Relaxed structures: P213 PtAl(111) on F-43m BAs(111)A

1 cell of PtAl(111) on 4 of BAs(111)A, with [1-10] along [10-1]; the film is strained by −1.8% and −1.8% in the plane and +1.9% along its normal. The learned potential PET-MAD placed the film on the substrate, for up to three pairs of terminations. DFT then relaxed up to 6 Å on each side of the interface, with the rest of the substrate held and the rest of the film rigid, and the same atoms of each slab alone.

The interface (20 Al, 32 As, 32 B and 20 Pt atoms), relaxed in r2SCAN+rVV10:
104
Lattice="6.7606 0 0 3.3803 5.8548 0 0 0 50.4" pbc="T T F"
B 6.76 1.955 7.699
As 3.384 3.907 8.167
As 5.11 0.999 8.448
As 1.657 1.001 8.453
As 6.763 3.866 8.455
B 3.383 2.045 9.05
B 8.534 4.835 9.049
B 4.994 4.836 9.05
B 6.766 1.957 9.452
As 3.384 1.963 11.181
As 5.066 4.878 11.182
As 8.46 4.877 11.181
As 6.762 1.953 11.391
B 3.382 0.001 11.883
B 1.716 2.942 11.928
B 5.048 2.944 11.929
B 3.382 5.826 11.929
As 0 0 13.986
As 3.38 0 13.986
As 1.69 2.927 13.986
As 5.07 2.927 13.986
B 1.69 0.976 14.676
B 5.07 0.976 14.676
B 3.38 3.903 14.676
B 6.761 3.903 14.676
As 1.69 0.976 16.746
As 5.07 0.976 16.746
As 3.38 3.903 16.746
As 6.761 3.903 16.746
B 3.38 1.952 17.436
B 6.761 1.952 17.436
B 5.07 4.879 17.436
B 8.451 4.879 17.436
As 3.38 1.952 19.506
As 6.761 1.952 19.506
As 5.07 4.879 19.506
As 8.451 4.879 19.506
B 0 0 20.196
B 3.38 0 20.196
B 1.69 2.927 20.196
B 5.07 2.927 20.196
As 0 0 22.266
As 3.38 0 22.266
As 1.69 2.927 22.266
As 5.07 2.927 22.266
B 1.69 0.976 22.956
B 5.07 0.976 22.956
B 3.38 3.903 22.956
B 6.761 3.903 22.956
As 1.68 0.997 25.017
As 5.056 0.957 25.016
As 3.403 3.901 25.016
As 6.76 3.903 25.049
B 6.722 1.934 25.714
B 3.38 1.952 25.696
B 5.074 4.921 25.714
B 8.485 4.856 25.713
As 3.376 1.951 27.76
As 6.67 1.955 27.79
As 8.491 4.803 27.788
As 5.115 4.951 27.79
B 3.507 0.015 28.481
B 1.636 2.809 28.481
B 4.988 3.028 28.484
Pt 3.379 5.853 29.34
Al 6.759 3.905 29.846
Pt 4.039 0.326 30.59
Pt 1.638 2.198 30.592
Pt 4.459 3.337 30.591
Al 6.108 1.562 31.414
Al 9.112 4.51 31.415
Al 5.059 5.641 31.413
Al 3.378 1.952 32.533
Pt 6.761 3.904 32.478
Pt 5.08 0.225 33.409
Pt 1.031 1.343 33.409
Pt 4.025 4.29 33.406
Al 5.697 2.548 34.337
Al 8.467 3.662 34.336
Al 6.115 5.503 34.335
Pt 3.38 1.952 35.21
Al 0 0 35.409
Pt 7.413 2.33 36.291
Pt 5.072 4.126 36.293
Pt 7.795 5.254 36.29
Al 2.335 0.599 37.192
Al 5.076 1.723 37.191
Al 2.729 3.535 37.191
Pt 0.001 0.001 38.064
Al 6.758 3.902 38.27
Pt 4.022 0.402 39.151
Pt 1.716 2.172 39.154
Pt 4.4 3.284 39.151
Al 6.125 1.562 40.043
Al 9.106 4.526 40.043
Al 5.049 5.625 40.042
Pt 6.762 3.904 40.836
Al 3.38 1.952 41.222
Pt 5.069 0.183 42.089
Pt 1.002 1.376 42.088
Pt 4.07 4.297 42.089
Al 5.613 2.507 42.781
Al 8.546 3.61 42.776
Al 6.128 5.601 42.775

The strained slab of P213 PtAl(111) alone (20 Al and 20 Pt atoms), relaxed in r2SCAN+rVV10:
40
Lattice="6.7606 0 0 3.3803 5.8548 0 0 0 26.88" pbc="T T F"
Pt 6.753 0.002 6.89
Al 6.753 3.902 6.999
Pt 3.974 0.369 7.744
Pt 4.438 3.26 7.743
Pt 1.7 2.221 7.757
Al 6.101 1.593 8.61
Al 9.079 4.497 8.607
Al 5.081 5.616 8.607
Pt 6.758 3.896 9.613
Al 3.374 1.947 9.719
Pt 5.085 0.234 10.6
Pt 1.034 1.322 10.595
Pt 4.003 4.285 10.6
Al 5.702 2.55 11.531
Al 8.452 3.659 11.529
Al 6.116 5.489 11.525
Pt 3.378 1.949 12.399
Al 10.138 5.852 12.598
Pt 7.41 2.327 13.48
Pt 5.07 4.123 13.483
Pt 7.792 5.251 13.479
Al 2.332 0.596 14.381
Al 5.074 1.72 14.38
Al 2.726 3.532 14.381
Pt 10.139 5.853 15.253
Al 6.755 3.899 15.459
Pt 4.02 0.399 16.34
Pt 1.713 2.169 16.343
Pt 4.397 3.281 16.341
Al 6.122 1.558 17.232
Al 9.103 4.523 17.232
Al 5.046 5.622 17.231
Pt 6.759 3.901 18.025
Al 3.377 1.949 18.411
Pt 5.067 0.18 19.278
Pt 1 1.373 19.277
Pt 4.067 4.294 19.278
Al 5.61 2.504 19.97
Al 8.544 3.607 19.965
Al 6.125 5.598 19.964

The interface (20 Al, 32 As, 32 B and 20 Pt atoms), relaxed in r2SCAN+rVV10:
104
Lattice="6.7606 0 0 3.3803 5.8548 0 0 0 50.4" pbc="T T F"
As 1.729 0.989 7.371
As 5.045 1.001 7.371
As 3.383 3.866 7.372
B 3.382 1.95 8.361
B 6.767 1.071 8.543
B 4.311 5.318 8.545
B 9.213 5.317 8.543
As 6.762 1.909 10.431
As 3.379 1.951 10.405
As 5.034 4.903 10.431
As 8.489 4.901 10.432
B 3.38 0.003 11.089
B 1.695 2.923 11.09
B 5.065 2.924 11.089
B 0 0 11.244
As 0 0 13.205
As 3.38 0 13.205
As 1.69 2.927 13.205
As 5.07 2.927 13.205
B 1.69 0.976 13.895
B 5.07 0.976 13.895
B 3.38 3.903 13.895
B 6.761 3.903 13.895
As 1.69 0.976 15.965
As 5.07 0.976 15.965
As 3.38 3.903 15.965
As 6.761 3.903 15.965
B 3.38 1.952 16.655
B 6.761 1.952 16.655
B 5.07 4.879 16.655
B 8.451 4.879 16.655
As 3.38 1.952 18.725
As 6.761 1.952 18.725
As 5.07 4.879 18.725
As 8.451 4.879 18.725
B 0 0 19.415
B 3.38 0 19.415
B 1.69 2.927 19.415
B 5.07 2.927 19.415
As 0 0 21.485
As 3.38 0 21.485
As 1.69 2.927 21.485
As 5.07 2.927 21.485
B 1.69 0.976 22.175
B 5.07 0.976 22.175
B 3.38 3.903 22.175
B 6.761 3.903 22.175
As 6.76 3.903 24.211
As 1.688 0.994 24.256
As 5.055 0.964 24.255
As 3.397 3.895 24.256
B 6.731 1.974 24.911
B 8.445 4.843 24.911
B 5.103 4.892 24.911
B 3.38 1.951 24.978
As 6.702 1.981 26.98
As 8.452 4.813 26.98
As 5.124 4.913 26.98
As 3.379 1.951 27.087
B 10.139 5.854 27.479
B 3.481 0.02 27.834
B 1.656 2.827 27.833
B 4.999 3.005 27.834
Al 6.759 3.902 29.316
As 3.378 5.851 29.445
Pt 4.03 0.316 30.02
Pt 1.634 2.2 30.018
Pt 4.468 3.337 30.019
Al 6.022 1.706 31.106
Al 9.027 4.364 31.106
Al 5.222 5.637 31.109
Al 3.376 1.952 32.06
Pt 6.759 3.902 32.063
Pt 5.068 0.239 32.962
Pt 1.046 1.34 32.963
Pt 4.013 4.273 32.964
Al 5.693 2.537 33.937
Al 8.472 3.664 33.936
Al 6.105 5.504 33.936
Pt 3.376 1.95 34.783
Al 10.134 5.854 34.984
Pt 7.407 2.329 35.866
Pt 5.066 4.125 35.868
Pt 7.788 5.253 35.864
Al 2.329 0.598 36.767
Al 5.07 1.722 36.766
Al 2.722 3.534 36.766
Pt 6.754 0 37.649
Al 6.754 3.902 37.847
Pt 4.013 0.386 38.719
Pt 1.698 2.182 38.721
Pt 4.409 3.289 38.72
Al 6.122 1.568 39.62
Al 9.093 4.526 39.621
Al 5.046 5.619 39.621
Pt 6.755 3.904 40.485
Al 3.372 1.951 40.658
Pt 5.096 0.139 41.616
Pt 0.942 1.368 41.615
Pt 4.084 4.349 41.615
Al 6.096 5.552 42.448
Al 5.661 2.509 42.454
Al 8.511 3.654 42.453
Pt 3.374 1.95 43.067

The strained slab of P213 PtAl(111) alone (20 Al and 20 Pt atoms), relaxed in r2SCAN+rVV10:
40
Lattice="6.7606 0 0 3.3803 5.8548 0 0 0 26.88" pbc="T T F"
Al 6.753 3.898 6.645
Pt 3.989 0.389 7.397
Pt 1.716 2.194 7.393
Pt 4.412 3.255 7.389
Al 6.146 1.556 8.104
Al 9.085 4.541 8.1
Al 5.034 5.592 8.104
Pt 6.758 3.891 9.218
Al 3.369 1.945 9.34
Pt 5.091 0.231 10.173
Pt 1.025 1.309 10.168
Pt 3.994 4.29 10.172
Al 5.7 2.546 11.105
Al 8.452 3.658 11.102
Al 6.109 5.484 11.098
Pt 3.375 1.943 11.974
Al 10.134 5.85 12.17
Pt 7.407 2.325 13.052
Pt 5.066 4.121 13.054
Pt 7.789 5.249 13.05
Al 2.329 0.593 13.953
Al 5.07 1.718 13.952
Al 2.722 3.53 13.952
Pt 10.135 5.85 14.834
Al 6.754 3.898 15.033
Pt 4.013 0.382 15.905
Pt 1.698 2.178 15.907
Pt 4.409 3.284 15.906
Al 6.122 1.564 16.806
Al 9.093 4.522 16.807
Al 5.046 5.615 16.807
Pt 6.755 3.9 17.671
Al 3.372 1.947 17.844
Pt 5.096 0.135 18.802
Pt 0.943 1.364 18.801
Pt 4.084 4.344 18.801
Al 5.661 2.505 19.64
Al 8.511 3.649 19.639
Al 6.096 5.547 19.634
Pt 3.374 1.946 20.253

The interface (20 Al, 32 As, 32 B and 20 Pt atoms), relaxed in r2SCAN+rVV10:
104
Lattice="6.7606 0 0 3.3803 5.8548 0 0 0 50.4" pbc="T T F"
B 6.76 1.955 7.428
As 3.384 3.907 7.896
As 1.657 1.001 8.182
As 5.11 0.999 8.177
As 6.763 3.866 8.184
B 3.383 2.045 8.778
B 4.994 4.836 8.779
B 8.534 4.835 8.778
B 6.766 1.957 9.181
As 3.384 1.963 10.91
As 5.066 4.878 10.911
As 8.46 4.877 10.91
As 6.762 1.953 11.12
B 3.382 0.001 11.611
B 1.716 2.942 11.657
B 5.048 2.944 11.658
B 3.382 5.826 11.658
As 0 0 13.715
As 3.38 0 13.715
As 1.69 2.927 13.715
As 5.07 2.927 13.715
B 1.69 0.976 14.405
B 5.07 0.976 14.405
B 3.38 3.903 14.405
B 6.761 3.903 14.405
As 1.69 0.976 16.475
As 5.07 0.976 16.475
As 3.38 3.903 16.475
As 6.761 3.903 16.475
B 3.38 1.952 17.165
B 6.761 1.952 17.165
B 5.07 4.879 17.165
B 8.451 4.879 17.165
As 3.38 1.952 19.235
As 6.761 1.952 19.235
As 5.07 4.879 19.235
As 8.451 4.879 19.235
B 0 0 19.925
B 3.38 0 19.925
B 1.69 2.927 19.925
B 5.07 2.927 19.925
As 0 0 21.995
As 3.38 0 21.995
As 1.69 2.927 21.995
As 5.07 2.927 21.995
B 1.69 0.976 22.685
B 5.07 0.976 22.685
B 3.38 3.903 22.685
B 6.761 3.903 22.685
As 1.69 0.988 24.748
As 5.057 0.97 24.748
As 3.39 3.894 24.748
As 6.76 3.903 24.778
B 6.743 1.923 25.414
B 5.053 4.904 25.416
B 8.481 4.879 25.416
B 3.378 1.951 25.464
As 6.691 1.98 27.503
As 8.455 4.804 27.509
As 5.124 4.919 27.506
As 3.375 1.95 27.553
B 8.376 2.888 28.154
B 5.066 2.998 28.159
B 6.818 5.81 28.152
Al 10.137 5.851 29.031
Pt 7.585 2.383 30.14
Pt 5.033 3.936 30.137
Pt 7.654 5.371 30.133
Al 2.312 0.606 31.032
Al 5.073 1.692 31.03
Al 2.75 3.542 31.031
Pt 3.381 5.851 31.769
Al 6.761 3.902 32.129
Pt 4.022 0.383 33.018
Pt 1.701 2.179 33.02
Pt 4.417 3.29 33.02
Al 6.135 1.571 33.88
Al 9.089 4.525 33.88
Al 5.057 5.607 33.879
Pt 6.76 3.902 34.796
Al 3.379 1.949 34.978
Pt 5.071 0.22 35.862
Pt 1.033 1.348 35.858
Pt 4.031 4.279 35.86
Al 5.714 2.547 36.761
Al 8.455 3.672 36.76
Al 6.107 5.484 36.76
Pt 3.379 1.949 37.642
Al 3.379 5.852 37.841
Pt 7.398 2.336 38.713
Pt 5.083 4.131 38.715
Pt 7.794 5.238 38.714
Al 2.337 0.621 39.615
Al 5.051 1.714 39.615
Al 2.746 3.517 39.614
Pt 3.38 5.854 40.479
Al 6.757 3.9 40.652
Pt 4.089 0.443 41.609
Pt 1.721 2.089 41.61
Pt 4.328 3.317 41.609
Al 6.101 1.646 42.442
Al 9.046 4.459 42.448
Al 5.136 5.603 42.447
Pt 6.759 3.9 43.061
